Relaxed crystal structures

Nb2NiSe6 (P-3m1), relaxed in vdW-DF-cx:
{"group": "P-3m1", "cell": {"a": 3.47, "c": 17.131}, "sites": [["Ni", "1a", 0, 0, 0], ["Nb", "2c", 0, 0, 0.3219], ["Se", "2d", "1/3", "2/3", 0.0725], ["Se", "2d", "2/3", "1/3", 0.2249], ["Se", "2d", "2/3", "1/3", 0.4189]]}

Ta2NiS6 (P-3m1), relaxed in r2SCAN+rVV10:
{"group": "P-3m1", "cell": {"a": 3.323, "c": 17.435}, "sites": [["Ni", "1a", 0, 0, 0], ["Ta", "2c", 0, 0, 0.3244], ["S", "2d", "1/3", "2/3", 0.0671], ["S", "2d", "2/3", "1/3", 0.2353], ["S", "2d", "2/3", "1/3", 0.4138]]}

Ta2NiSe6 (P-3m1), relaxed in r2SCAN+rVV10:
{"group": "P-3m1", "cell": {"a": 3.47, "c": 18.229}, "sites": [["Ni", "1a", 0, 0, 0], ["Ta", "2c", 0, 0, 0.3237], ["Se", "2d", "1/3", "2/3", 0.0685], ["Se", "2d", "2/3", "1/3", 0.2328], ["Se", "2d", "2/3", "1/3", 0.4147]]}

Nb2NiSe6 (C2/m), relaxed in r2SCAN+rVV10:
{"group": "C2/m", "cell": {"a": 18.476, "b": 3.493, "c": 8.564, "beta": 135.71}, "sites": [["Ni", "2a", 0, 0, 0], ["Nb", "4i", 0.3203, 0, -0.0058], ["Se", "4i", 0.9698, 0, 0.2331], ["Se", "4i", 0.3188, 0, 0.2937], ["Se", "4i", 0.6262, 0, 0.2203]]}

Nb2NiTe6 (C2/m), relaxed in r2SCAN+rVV10:
{"group": "C2/m", "cell": {"a": 20.171, "b": 3.642, "c": 9.15, "beta": 135.7}, "sites": [["Ni", "2a", 0, 0, 0], ["Nb", "4i", 0.3088, 0, -0.0096], ["Te", "4i", 0.9624, 0, 0.2168], ["Te", "4i", 0.3251, 0, 0.3193], ["Te", "4i", 0.6286, 0, 0.2086]]}

NiV2Se6 (C2/m), relaxed in r2SCAN:
{"group": "C2/m", "cell": {"a": 12.899, "b": 3.241, "c": 10.288, "beta": 119.41}, "sites": [["Ni", "2a", 0, 0, 0], ["V", "4i", 0.3263, 0, 0.7123], ["Se", "4i", 0.0082, 0, 0.2291], ["Se", "4i", 0.2047, 0, 0.1261], ["Se", "4i", 0.3318, 0, 0.4605]]}

PtV2Se6 (C2/m), relaxed in r2SCAN+rVV10:
{"group": "C2/m", "cell": {"a": 12.434, "b": 3.208, "c": 10.193, "beta": 116.08}, "sites": [["Pt", "2a", 0, 0, 0], ["V", "4i", 0.3239, 0, 0.7088], ["Se", "4i", 0.0087, 0, 0.2446], ["Se", "4i", 0.2183, 0, 0.1319], ["Se", "4i", 0.3338, 0, 0.4564]]}

Nb2PdTe6 (P-31m), relaxed in r2SCAN+rVV10:
{"group": "P-31m", "cell": {"a": 6.578, "c": 6.672}, "sites": [["Pd", "1a", 0, 0, 0], ["Nb", "2c", "1/3", "2/3", 0], ["Te", "6k", 0.3268, 0, 0.2566]]}

Nb2PdTe6 (C2/m), relaxed in r2SCAN:
{"group": "C2/m", "cell": {"a": 20.632, "b": 3.715, "c": 9.355, "beta": 136.16}, "sites": [["Pd", "2a", 0, 0, 0], ["Nb", "4i", 0.3077, 0, -0.0108], ["Te", "4i", 0.9585, 0, 0.2161], ["Te", "4i", 0.324, 0, 0.3119], ["Te", "4i", 0.6373, 0, 0.2183]]}
